Relaxed point defects in NaInMg2Te4 (Pmn21)

Each is one defect in a periodic cell, named by the atoms that it adds and removes. Nearby atoms may have rearranged, and its site needn't be the most stable one. Unless it was free, the lattice is the bulk crystal's, which may come from another functional.

In in place of one Te atom (In7Mg12Na6Te23, charge +1), relaxed in r2SCAN+rVV10:
48
Lattice="0 7.9385 -7.5587 9.4757 0 -7.5587 -9.4757 -7.9385 -7.5587" pbc="T T T"
Te -0.08 -1.284 -19.568
In 0.801 1.452 -18.833
Te 2.415 -2.61 -16.24
Te 0.063 -6.388 -16.059
Te -2.442 -2.74 -16.035
Te 4.692 1.303 -15.999
Te 0.028 1.706 -16.023
Te 7.005 5.231 -16.02
Te -4.674 1.272 -15.747
Na -0.044 -1.119 -15.232
In -4.721 -1.476 -15.06
Mg -2.384 -5.311 -15.019
Mg 2.397 2.566 -14.955
Mg -2.335 2.664 -14.987
In 0.951 -4.27 -13.534
Te 4.69 -1.79 -12.392
Te -1.838 -5.224 -12.303
Te -4.753 -1.504 -12.262
Te 7.184 2.583 -12.328
Te -2.354 2.593 -12.185
Te 2.354 2.58 -12.167
Te -0.022 -1.268 -12.094
Te 4.746 6.293 -12.143
Na -5.234 1.504 -11.634
Mg -7.217 -2.602 -11.509
Na -4.242 -6.743 -11.291
Mg -2.386 -2.678 -11.326
Mg 7.169 5.183 -11.276
Na 4.825 1.063 -11.232
In -0.01 1.449 -11.224
Mg 2.363 5.188 -11.192
Mg 2.353 -2.133 -11.025
Mg -6.887 -5.339 -9.133
Te -2.524 -2.724 -8.539
Te 2.487 -2.717 -8.373
Te 0.039 1.532 -8.413
Te 2.461 5.174 -8.397
Te 4.787 1.225 -8.183
In -4.774 -1.382 -7.659
Mg -2.421 2.585 -7.579
Na -0.068 -1.338 -7.496
In 4.77 -1.467 -7.366
Mg 2.461 2.566 -7.432
Na 0.004 6.629 -7.439
Te 0.004 -1.433 -4.456
Te 2.379 2.526 -4.516
In -0.078 1.27 -3.766
Mg -2.375 -2.728 -3.688

In in place of one Te atom (In7Mg12Na6Te23, charge +3), relaxed in r2SCAN+rVV10:
48
Lattice="0 7.9385 -7.5587 9.4757 0 -7.5587 -9.4757 -7.9385 -7.5587" pbc="T T T"
Te -0.195 -1.252 -19.837
In -0.729 1.079 -18.525
Te -4.353 1.136 -16.418
Te 2.35 -2.63 -16.195
Te 0.267 -6.346 -15.969
Te -2.27 -2.699 -15.971
Te 0.043 1.857 -16.041
Te 6.937 5.103 -16.023
Te 4.781 1.253 -15.806
Mg -2.309 -5.382 -15.277
In -4.635 -1.413 -15.183
Mg -2.468 2.671 -15.051
Na 0.017 -0.942 -15.042
Mg 2.563 2.63 -14.926
In 1.153 -4.225 -13.559
Te -2.002 -4.957 -12.479
Te -4.823 -1.288 -12.367
Te 4.581 -1.95 -12.298
Te -2.295 2.646 -12.279
Na -4.572 -6.607 -12.188
Te 2.358 2.551 -12.163
Te 7.147 2.575 -12.184
Te 4.753 6.297 -12.108
Te -0.081 -1.282 -12.014
Mg -7.231 -2.401 -11.48
Na -4.902 1.549 -11.263
Mg -2.546 -2.454 -11.232
Na 4.795 0.956 -11.243
In -0.018 1.467 -11.221
Mg 2.382 5.17 -11.192
Mg 7.124 5.17 -11.203
Mg 2.272 -2.027 -10.852
Mg -6.685 -5.348 -9.287
Te -2.587 -2.682 -8.486
Te 0.069 1.504 -8.419
Te 2.566 5.165 -8.41
Te 2.395 -2.671 -8.232
Te 4.807 1.157 -8.145
Na -0.014 6.586 -7.888
In -4.845 -1.428 -7.515
Mg 2.48 2.567 -7.487
Mg -2.322 2.542 -7.426
In 4.778 -1.558 -7.319
Na -0.163 -1.303 -7.327
Te 2.208 2.775 -4.594
Te 0.006 -1.379 -4.302
Mg -2.39 -2.717 -3.676
In -0.069 1.331 -3.672

In in place of one Te atom (In7Mg12Na6Te23, charge -1), relaxed in r2SCAN+rVV10:
48
Lattice="0 7.9385 -7.5587 9.4757 0 -7.5587 -9.4757 -7.9385 -7.5587" pbc="T T T"
Te -0.052 -1.491 -19.546
In 0.814 1.098 -18.518
Te 0.005 -6.405 -16.31
Te -2.447 -2.758 -16.091
Te -4.617 1.215 -16.093
Te 7.025 5.35 -16.094
Te 4.632 1.294 -16.018
Te -0.028 1.405 -15.777
In -4.698 -1.432 -15.147
Mg -2.22 -5.31 -15.038
Mg -2.413 2.615 -15.039
Mg 2.338 2.605 -14.988
Na 0.062 -1.492 -14.949
In 1.633 -4.815 -12.765
Te -1.497 -5.144 -12.351
Te 7.047 2.57 -12.434
Te -4.73 -1.623 -12.339
Te 4.68 -1.462 -12.324
Te -2.536 2.718 -12.234
Te 2.225 2.75 -12.206
Te 4.775 6.42 -12.169
Te 0.022 -1.137 -11.914
Na -4.276 -6.475 -11.688
Na -5.25 1.328 -11.556
Mg -7.155 -2.794 -11.434
Mg -2.272 -2.637 -11.352
In -0.155 1.566 -11.315
Mg 7.109 5.118 -11.319
Mg 2.308 5.38 -11.321
Mg 2.325 -2.614 -11.202
Na 4.643 1.304 -11.106
Te -6.961 -2.748 -8.642
Te -2.514 -2.738 -8.552
Te -0.056 1.709 -8.505
Te 2.438 5.306 -8.523
Te 2.532 -2.705 -8.422
Te 4.81 1.342 -8.077
Mg -7.014 -5.463 -7.799
Na -0.02 -1.223 -7.806
Mg -2.524 2.699 -7.658
In -4.772 -1.396 -7.583
Mg 2.378 2.702 -7.524
In 4.765 -1.404 -7.404
Na 0.019 6.77 -7.41
Te 2.311 2.505 -4.758
Te -0.053 -1.381 -4.722
In -0.11 1.317 -3.952
Mg -2.432 -2.575 -3.795

In in place of one Te atom (In7Mg12Na6Te23, charge -3), relaxed in r2SCAN+rVV10:
48
Lattice="0 7.9385 -7.5587 9.4757 0 -7.5587 -9.4757 -7.9385 -7.5587" pbc="T T T"
Te -0.032 -1.292 -19.86
In 0.183 1.39 -18.688
Te -0.017 -6.196 -16.192
Te 2.441 -2.516 -16.225
Te -2.295 -2.22 -16.153
Te -4.772 1.36 -16.157
Te 6.783 5.279 -16.112
In 0.068 1.875 -15.957
Te 5.026 1.281 -15.764
Mg -2.275 -4.834 -15.167
In -4.728 -1.255 -15.157
Mg -2.453 2.498 -15.048
Na 0.231 -0.937 -14.911
Mg 2.553 1.975 -14.777
Te 2.326 -5.307 -12.651
Te 4.697 6.285 -12.464
Te -2.036 -5.133 -12.437
Te -4.725 -1.478 -12.335
Te 7.193 2.744 -12.291
Te 4.617 -1.604 -12.223
Te -2.305 2.638 -12.201
Te 2.338 2.724 -12.073
Te -0.029 -1.283 -11.913
Na -4.513 -6.697 -11.771
Mg -7.191 -2.567 -11.477
Mg 7.098 5.422 -11.401
Mg 2.232 -2.911 -11.301
Mg -2.398 -2.693 -11.252
Mg 2.402 5.419 -11.27
Na -4.89 1.365 -11.18
In 0.033 1.442 -11.213
Na 4.805 1.24 -11.114
Te 1.812 -3.645 -8.665
Te 2.386 5.472 -8.472
Te -2.55 -2.825 -8.45
Te 0.162 1.549 -8.395
Te 4.954 1.707 -8.177
In 4.046 -1.337 -7.941
Mg -7.046 -5.167 -7.814
Na 0.068 -1.434 -7.66
Na -0.273 6.818 -7.738
Mg 2.552 2.827 -7.607
In -4.716 -1.416 -7.494
Mg -2.191 2.799 -7.52
Te 2.334 2.713 -4.781
Te -0.03 -1.274 -4.552
In 0.015 1.472 -3.845
Mg -2.392 -2.666 -3.711

In in place of one Te atom (In7Mg12Na6Te23, charge +2, atomic moments summing to 0.5 μB), relaxed in r2SCAN+rVV10:
48
Lattice="0 7.9385 -7.5587 9.4757 0 -7.5587 -9.4757 -7.9385 -7.5587" pbc="T T T"
Te -0.053 -1.305 -19.651
In 0.255 1.387 -18.831
Te 2.381 -2.671 -16.104
Te 0.072 1.756 -16.053
Te 0.069 -6.369 -16.007
Te -2.426 -2.703 -16.03
Te 4.736 1.267 -16
Te 6.994 5.19 -16.025
Te -4.664 1.254 -15.726
Na -0.05 -1.068 -15.212
Mg -2.431 -5.321 -15.144
In -4.737 -1.497 -15.048
Mg 2.499 2.592 -14.982
Mg -2.35 2.681 -15.021
In 0.998 -4.376 -13.486
Te -2.029 -5.143 -12.384
Te 4.714 -1.812 -12.367
Te 7.241 2.643 -12.323
Te -4.773 -1.488 -12.242
Te -2.271 2.596 -12.229
Te 2.384 2.583 -12.203
Te 4.737 6.314 -12.169
Te 0.005 -1.311 -12.12
Na -5.062 1.487 -11.585
Mg -7.187 -2.598 -11.394
Na -4.321 -6.748 -11.273
Mg -2.391 -2.591 -11.291
Na 4.872 1.073 -11.312
Mg 7.124 5.229 -11.261
In 0.047 1.431 -11.242
Mg 2.377 5.185 -11.197
Mg 2.382 -2.081 -10.992
Mg -6.867 -5.381 -9.134
Te -2.512 -2.705 -8.525
Te 2.475 -2.706 -8.361
Te 0.061 1.493 -8.436
Te 2.471 5.149 -8.403
Te 4.759 1.201 -8.257
In -4.772 -1.403 -7.611
Mg -2.378 2.557 -7.574
Na 0 6.615 -7.562
In 4.779 -1.47 -7.393
Na -0.061 -1.343 -7.42
Mg 2.463 2.546 -7.434
Te 2.385 2.566 -4.499
Te 0.021 -1.402 -4.397
Mg -2.345 -2.739 -3.683
In -0.057 1.301 -3.738

In in place of one Te atom (In7Mg12Na6Te23, charge -2, atomic moments summing to 0.4 μB), relaxed in r2SCAN+rVV10:
48
Lattice="0 7.9385 -7.5587 9.4757 0 -7.5587 -9.4757 -7.9385 -7.5587" pbc="T T T"
Te -0.033 -1.283 -19.864
In 0.189 1.399 -18.816
Te 0 -6.231 -16.184
Te 2.408 -2.457 -16.197
Te -2.333 -2.25 -16.189
Te -4.705 1.372 -16.165
In 0.075 1.993 -16.091
Te 6.718 5.256 -16.101
Te 5.002 1.191 -15.77
Mg -2.242 -4.851 -15.183
In -4.745 -1.254 -15.165
Na 0.093 -0.917 -14.926
Mg -2.452 2.488 -14.934
Mg 2.678 2.199 -14.708
Te 2.356 -5.318 -12.701
Te 4.656 6.262 -12.506
Te -2.045 -5.141 -12.437
Te -4.718 -1.489 -12.343
Te 7.164 2.734 -12.279
Te 4.66 -1.618 -12.219
Te -2.287 2.616 -12.145
Te 2.342 2.685 -12.019
Te -0.001 -1.3 -11.922
Na -4.544 -6.709 -11.833
Mg -7.186 -2.551 -11.464
Mg 2.283 -2.921 -11.37
Mg 7.073 5.427 -11.441
Mg -2.391 -2.69 -11.271
Mg 2.379 5.418 -11.265
Na -4.891 1.339 -11.201
In 0.034 1.401 -11.153
Na 4.822 1.211 -11.046
Te 1.875 -3.619 -8.689
Te -2.503 -2.847 -8.454
Te 2.375 5.474 -8.47
Te 0.142 1.555 -8.354
Te 4.944 1.708 -8.104
Mg -7.027 -5.156 -7.877
In 4.051 -1.263 -7.949
Na -0.308 6.778 -7.755
Na 0.101 -1.413 -7.632
Mg 2.532 2.846 -7.563
In -4.705 -1.496 -7.471
Mg -2.245 2.772 -7.508
Te 2.314 2.729 -4.748
Te -0.038 -1.277 -4.546
In -0.004 1.472 -3.838
Mg -2.365 -2.669 -3.688

In in place of one Mg atom (In7Mg11Na6Te24, charge -1), relaxed in r2SCAN+rVV10:
48
Lattice="0 7.9385 -7.5587 9.4757 0 -7.5587 -9.4757 -7.9385 -7.5587" pbc="T T T"
Te -0.152 -1.251 -19.676
In -0.09 1.388 -18.633
Te -4.269 0.925 -16.441
Te 2.263 -2.018 -16.339
Te -2.434 -2.958 -16.077
Te 7.128 5.324 -16.12
Te 0.377 -6.171 -16.009
Te -0.028 1.713 -15.859
Te 4.861 1.487 -15.766
In -4.644 -1.509 -15.232
Mg -2.542 2.608 -15.08
Mg 2.441 2.685 -15.052
Mg -2.147 -5.483 -15.008
Na -0.286 -1.16 -15.027
Te -4.75 -1.474 -12.433
Te 2.074 -5.355 -12.315
Te 4.645 -1.61 -12.336
Te 2.203 2.609 -12.262
Te 7.243 2.606 -12.262
Te -2.398 2.652 -12.272
Te 4.696 6.079 -12.347
Te -2.306 -5.281 -12.242
Te -0.087 -1.367 -12.012
Na -4.807 -6.856 -11.875
Mg -7.179 -2.504 -11.492
Mg 2.279 -2.783 -11.356
Mg -2.486 -2.674 -11.328
Na 4.729 1.232 -11.265
In -0.104 1.352 -11.323
Mg 2.244 5.221 -11.315
Mg 7.136 5.207 -11.273
Na -4.941 1.296 -11.21
Te 2.46 -2.679 -8.56
Te -2.672 -2.708 -8.532
Te 0.038 1.484 -8.513
Te 2.478 5.187 -8.545
Te 4.849 1.225 -8.188
In -6.271 -4.808 -7.579
In 4.771 -1.515 -7.561
Na -0.112 -1.398 -7.572
In -4.85 -1.238 -7.582
Mg 2.434 2.587 -7.565
Na 0.14 6.844 -7.585
Mg -2.223 2.743 -7.486
Te 2.247 2.768 -4.787
Te -0.023 -1.267 -4.513
Mg -2.392 -2.64 -3.811
In 0.064 1.443 -3.625

Mg in place of one Na atom (In12Mg25Na11Te48, charge +1), relaxed in r2SCAN+rVV10:
96
Lattice="9.4757 7.9385 -7.5587 -9.4757 7.9385 -7.5587 0 15.877 7.5587" pbc="T T T"
Te -0.003 14.587 -12.074
Mg -2.351 13.227 -11.338
Mg 2.345 13.227 -11.338
In -0.002 17.286 -11.312
Te -2.46 21.144 -8.577
Te 2.459 21.145 -8.579
Te 0.001 25.377 -8.568
Te 0 9.551 -8.52
Te -2.55 13.18 -8.54
Te 2.548 13.18 -8.54
Te 0 17.454 -8.519
Te -4.756 9.246 -8.3
Te 4.757 9.247 -8.299
Te -4.739 17.187 -8.327
Te 4.738 17.187 -8.327
Na -0.001 14.575 -7.597
Mg -2.384 18.546 -7.56
Mg 2.382 18.547 -7.56
Na 0.002 30.476 -7.555
Mg -7.109 10.59 -7.55
Mg -2.403 10.579 -7.538
Mg 2.403 10.579 -7.538
Mg 7.109 10.591 -7.547
In -4.759 14.517 -7.509
In 4.755 14.519 -7.505
Na 0 22.543 -7.535
Te -7.221 10.631 -4.771
Te 7.216 10.632 -4.768
Te -7.191 18.58 -4.767
Te -2.27 18.576 -4.773
Te 2.264 18.575 -4.772
Te 7.185 18.58 -4.765
Te -4.738 22.216 -4.762
Te 4.73 22.216 -4.761
Te -2.27 26.509 -4.774
Te 2.263 26.508 -4.774
Te -4.731 6.355 -4.731
Te 4.725 6.355 -4.732
Te -2.266 10.625 -4.736
Te 2.259 10.624 -4.735
Te -4.744 14.288 -4.73
Te 4.738 14.289 -4.725
Te -0.005 6.637 -4.558
Te -0.004 14.606 -4.551
Te -0.003 22.538 -4.518
Mg -2.333 5.3 -3.773
Mg 2.325 5.301 -3.779
Na -4.754 9.216 -3.802
Na 4.749 9.216 -3.801
In -0.004 9.318 -3.792
Mg -7.142 13.224 -3.804
Mg -2.328 13.239 -3.774
Mg 2.319 13.24 -3.775
Mg 7.137 13.224 -3.802
Na -4.727 17.154 -3.784
Na 4.72 17.154 -3.781
In -0.004 17.305 -3.768
Mg -7.137 21.19 -3.771
Mg -2.343 21.172 -3.771
Mg 2.336 21.171 -3.772
Mg 7.13 21.19 -3.77
Na -4.731 25.073 -3.789
Na 4.725 25.073 -3.788
In -0.003 25.24 -3.766
Te -0.001 1.579 -0.974
Te -2.457 13.166 -0.99
Te 2.456 13.165 -0.99
Te -0.001 17.489 -0.971
Te -7.004 21.126 -0.981
Te -2.482 21.141 -0.979
Te 2.482 21.141 -0.981
Te 7.005 21.126 -0.98
Te -2.341 5.344 -0.921
Te 2.337 5.343 -0.925
Te -0.001 9.348 -0.918
Te -4.723 17.157 -0.756
Te 4.724 17.157 -0.754
Mg 0 6.671 -0.002
Mg -2.402 10.577 0.015
Mg 2.4 10.576 0.014
In -4.734 14.458 0.004
In 4.733 14.457 0.003
Na 0.001 14.628 -0.032
Mg -7.074 18.515 -0.009
Mg -2.397 18.54 0.015
Mg 2.397 18.54 0.012
Mg 7.075 18.515 -0.009
In -4.746 22.413 0.025
In 4.746 22.413 0.023
Na 0.001 22.547 -0.032
Te -2.279 18.578 2.816
Te 2.273 18.578 2.814
Te -0.002 6.686 2.851
Te -0.003 14.599 3.012
In -0.003 9.414 3.76
In -0.003 17.295 3.783

In in place of one Mg atom (In13Mg23Na12Te48, charge +1), relaxed in r2SCAN+rVV10:
96
Lattice="9.4757 7.9385 -7.5587 -9.4757 7.9385 -7.5587 0 15.877 7.5587" pbc="T T T"
Te 0.011 14.577 -12.097
Mg -2.343 13.224 -11.349
Mg 2.348 13.211 -11.322
In -0.039 17.255 -11.313
Te -2.472 13.186 -8.555
Te 2.482 21.114 -8.55
Te -0.008 9.526 -8.532
Te 2.479 13.178 -8.54
Te 0.015 17.467 -8.53
Te -2.464 21.121 -8.541
Te 0.002 25.407 -8.532
Te -4.751 9.211 -8.341
Te 4.756 9.222 -8.311
Te -4.743 17.161 -8.326
Te 4.744 17.155 -8.306
Mg 2.4 10.578 -7.559
Na 0.012 14.598 -7.576
Mg -2.393 18.527 -7.554
Na 0.01 22.548 -7.583
Na -0.002 30.417 -7.56
In -7.083 10.606 -7.544
Mg -2.373 10.609 -7.538
Mg 7.07 10.606 -7.545
In -4.683 14.492 -7.507
In 4.738 14.458 -7.535
Mg 2.415 18.522 -7.538
Te -2.268 10.628 -4.765
Te 2.273 10.626 -4.772
Te 7.221 10.64 -4.768
Te -7.206 18.556 -4.77
Te -2.264 18.558 -4.769
Te 2.267 18.566 -4.757
Te 7.209 18.56 -4.768
Te -4.731 22.209 -4.754
Te 4.735 22.219 -4.753
Te -2.255 26.506 -4.767
Te 2.273 26.503 -4.77
Te -4.738 6.347 -4.741
Te 4.738 6.35 -4.741
Te -7.187 10.621 -4.734
Te -4.728 14.276 -4.732
Te 4.742 14.276 -4.744
Te 0.002 6.657 -4.523
Te 0.004 14.59 -4.543
Te 0.003 22.529 -4.544
Na -4.723 25.069 -3.856
Mg -2.332 5.289 -3.776
Mg 2.337 5.29 -3.822
Na -4.689 9.184 -3.762
Na 4.742 9.213 -3.803
In 0.01 9.363 -3.768
Mg -2.319 13.226 -3.765
Mg 2.34 13.227 -3.78
Mg 7.136 13.24 -3.763
Mg -7.142 13.285 -3.764
Na 4.738 17.145 -3.79
Na -4.734 17.152 -3.79
In 0.001 17.286 -3.767
Mg -7.125 21.157 -3.796
Mg -2.332 21.162 -3.79
Mg 2.339 21.169 -3.778
Mg 7.123 21.157 -3.78
Na 4.729 25.07 -3.789
In 0.007 25.223 -3.772
Te 0.017 1.536 -0.983
Te -2.468 5.246 -0.99
Te 2.464 5.29 -0.978
Te 0.006 9.533 -0.975
Te -2.465 13.184 -0.984
Te 2.476 13.187 -0.992
Te -0.002 17.479 -0.97
Te -7.014 21.109 -1.001
Te -2.469 21.148 -0.988
Te 2.471 21.128 -0.985
Te 6.998 21.121 -0.99
Te -4.73 17.159 -0.757
Te 4.745 17.156 -0.752
Na -0.051 6.703 0.008
Mg -2.392 10.586 0.005
Mg 2.393 10.596 0.004
In -4.729 14.46 0.013
In 4.743 14.457 0.008
Na 0.006 14.613 -0.027
Mg -7.074 18.505 0.001
Mg -2.398 18.528 0
Mg 2.406 18.521 -0.018
Mg 7.082 18.519 0.001
In -4.759 22.337 0.032
In 4.738 22.397 0.014
Na 0.011 22.548 -0.001
Te -2.271 18.562 2.803
Te 2.289 18.567 2.789
Te -0.004 6.656 3.022
Te 0 14.579 3.022
In 0.018 17.282 3.714
In -0.001 9.359 3.794

Mg in place of one In atom (In11Mg25Na12Te48, charge -1), relaxed in r2SCAN+rVV10:
96
Lattice="9.4757 7.9385 -7.5587 -9.4757 7.9385 -7.5587 0 15.877 7.5587" pbc="T T T"
Te -0.001 14.599 -12.059
Mg 2.279 13.24 -11.351
Mg -2.28 13.24 -11.35
Mg -0.002 17.278 -11.318
Te 2.478 21.111 -8.553
Te 0.002 9.527 -8.523
Te -2.475 13.183 -8.547
Te 2.476 13.184 -8.549
Te 0.002 17.483 -8.55
Te -2.473 21.112 -8.549
Te 0.003 25.409 -8.526
Te -4.74 9.217 -8.322
Te 4.743 9.216 -8.32
Te -4.726 17.164 -8.307
Te 4.728 17.164 -8.308
Mg -2.407 10.588 -7.553
Mg 2.411 10.588 -7.553
Na 0.001 14.653 -7.601
Mg -2.338 18.494 -7.565
Mg 2.341 18.494 -7.567
Na 0.006 22.537 -7.583
Mg -7.077 10.589 -7.493
Mg 7.08 10.589 -7.489
In -4.736 14.46 -7.535
In 4.738 14.46 -7.534
Na 0.002 30.484 -7.502
Te -7.246 10.604 -4.769
Te -2.278 10.614 -4.755
Te 2.275 10.613 -4.756
Te 7.24 10.605 -4.764
Te -7.218 18.569 -4.764
Te -2.28 18.57 -4.755
Te 2.275 18.572 -4.758
Te 7.213 18.567 -4.763
Te -2.287 26.488 -4.757
Te 2.283 26.488 -4.759
Te -4.752 6.335 -4.73
Te 4.751 6.335 -4.73
Te -4.739 14.304 -4.736
Te 4.734 14.305 -4.736
Te -4.743 22.218 -4.748
Te 4.739 22.218 -4.749
Te 0 6.649 -4.531
Te -0.002 14.582 -4.539
Te -0.001 22.538 -4.534
Mg -2.348 5.29 -3.774
Mg 2.348 5.29 -3.776
Na -4.796 9.224 -3.804
Na 4.789 9.223 -3.801
In -0.001 9.355 -3.766
Mg -7.133 13.154 -3.806
Mg -2.35 13.227 -3.779
Mg 2.345 13.227 -3.78
Mg 7.128 13.157 -3.803
Na -4.746 17.154 -3.787
Na 4.733 17.155 -3.787
In -0.001 17.292 -3.795
Mg -7.139 21.166 -3.77
Mg -2.341 21.163 -3.774
Mg 2.337 21.164 -3.776
Mg 7.135 21.165 -3.77
Na -4.749 25.075 -3.79
Na 4.741 25.074 -3.789
In -0.002 25.245 -3.769
Te 0.001 1.588 -0.965
Te -2.473 5.241 -0.99
Te 2.475 5.242 -0.992
Te 0.002 9.526 -0.962
Te -2.471 13.186 -0.98
Te 2.475 13.186 -0.982
Te 0.003 17.47 -0.983
Te -7.007 21.129 -0.983
Te -2.479 21.129 -0.982
Te 2.482 21.129 -0.984
Te 7.009 21.128 -0.982
Te -4.736 17.164 -0.749
Te 4.741 17.165 -0.749
Na 0.002 6.655 -0.004
Mg -2.406 10.578 0.004
Mg 2.409 10.578 0.002
In -4.754 14.455 0.007
In 4.757 14.456 0.008
Na 0.005 14.612 -0.021
Mg -7.076 18.529 0.014
Mg -2.395 18.525 0.001
Mg 2.4 18.525 -0.001
Mg 7.082 18.529 0.016
In -4.746 22.409 0.034
In 4.749 22.408 0.034
Na 0.003 22.539 -0.008
Te -2.264 18.563 2.789
Te 2.261 18.563 2.787
Te -0.001 6.64 3.04
Te -0.001 14.59 3.016
In -0.001 9.329 3.79
In -0.001 17.289 3.816

Na in place of one Mg atom (In12Mg23Na13Te48, charge -1), relaxed in r2SCAN+rVV10:
96
Lattice="9.4757 7.9385 -7.5587 -9.4757 7.9385 -7.5587 0 15.877 7.5587" pbc="T T T"
Te -0.003 14.606 -12.054
Mg -2.33 13.233 -11.306
Mg 2.332 13.231 -11.335
In 0.032 17.315 -11.26
Te 0.054 9.522 -8.522
Te -2.479 13.18 -8.522
Te 2.476 13.19 -8.538
Te -0.021 17.452 -8.453
Te -2.455 21.137 -8.536
Te 2.466 21.141 -8.487
Te 0.009 25.412 -8.524
Te -4.537 9.135 -8.41
Te 4.711 9.217 -8.313
Te -4.705 17.198 -8.295
Te 4.741 17.16 -8.295
Na -7.018 10.548 -7.597
Mg -2.352 10.56 -7.557
In -4.775 14.472 -7.574
Na -0.005 14.589 -7.556
Mg 2.392 18.52 -7.552
Na 0.001 22.562 -7.556
Mg 2.412 10.592 -7.54
Mg 7.057 10.556 -7.547
In 4.747 14.458 -7.538
Mg -2.395 18.543 -7.521
Na 0.012 30.476 -7.544
Te -4.735 6.296 -4.763
Te 4.752 6.334 -4.758
Te -2.273 10.619 -4.754
Te -4.749 14.279 -4.76
Te -7.212 18.561 -4.764
Te 2.273 18.555 -4.751
Te 7.213 18.557 -4.758
Te -2.25 26.515 -4.769
Te 2.273 26.499 -4.762
Te 2.265 10.613 -4.749
Te 7.213 10.603 -4.745
Te 4.738 14.272 -4.738
Te -2.274 18.557 -4.733
Te -4.74 22.199 -4.748
Te 4.752 22.215 -4.722
Te -0.024 6.65 -4.561
Te -7.185 10.611 -4.624
Te -0.006 14.574 -4.517
Te 0.004 22.532 -4.527
Mg -2.344 5.268 -3.77
Mg 2.336 5.312 -3.775
Na -4.739 9.145 -3.789
Na 4.74 9.189 -3.774
In -0.013 9.337 -3.76
Mg -2.367 13.22 -3.777
Mg 2.34 13.215 -3.77
Mg 7.141 13.201 -3.773
Na -4.755 17.122 -3.791
Na 4.748 17.134 -3.779
In 0.001 17.279 -3.76
Mg -7.146 21.162 -3.761
Mg -2.335 21.163 -3.764
Mg 2.342 21.161 -3.768
Mg 7.163 21.165 -3.774
Na -4.742 25.084 -3.839
Na 4.746 25.082 -3.784
In 0.006 25.234 -3.756
Mg -7.121 13.191 -3.728
Te -0.129 1.524 -0.983
Te -2.474 5.233 -0.974
Te 2.425 5.406 -1.04
Te -0.004 9.544 -0.962
Te -2.476 13.185 -0.98
Te 2.477 13.177 -0.983
Te 0.024 17.444 -0.966
Te -2.427 21.045 -0.996
Te -6.968 21.131 -0.977
Te 2.482 21.117 -0.98
Te 7.012 21.113 -0.989
Te -4.741 17.149 -0.757
Te 4.739 17.155 -0.74
Na -0.024 6.688 0.019
Mg -2.398 10.586 0.011
Mg 2.411 10.57 0.002
In 4.742 14.45 0.019
In -4.734 14.463 0.04
Na 0.007 14.597 -0.028
Mg -7.067 18.536 0.005
Mg -2.385 18.481 -0.004
Mg 2.399 18.523 0.033
Mg 7.084 18.521 0.006
In -4.657 22.394 -0.01
In 4.752 22.4 0.014
Na -0.007 22.537 -0.029
Te -2.285 18.562 2.762
Te 2.221 18.563 2.813
Te 0.01 14.576 2.988
Te 0.012 6.635 3.057
In 0.004 9.336 3.796
In -0.057 17.27 3.83
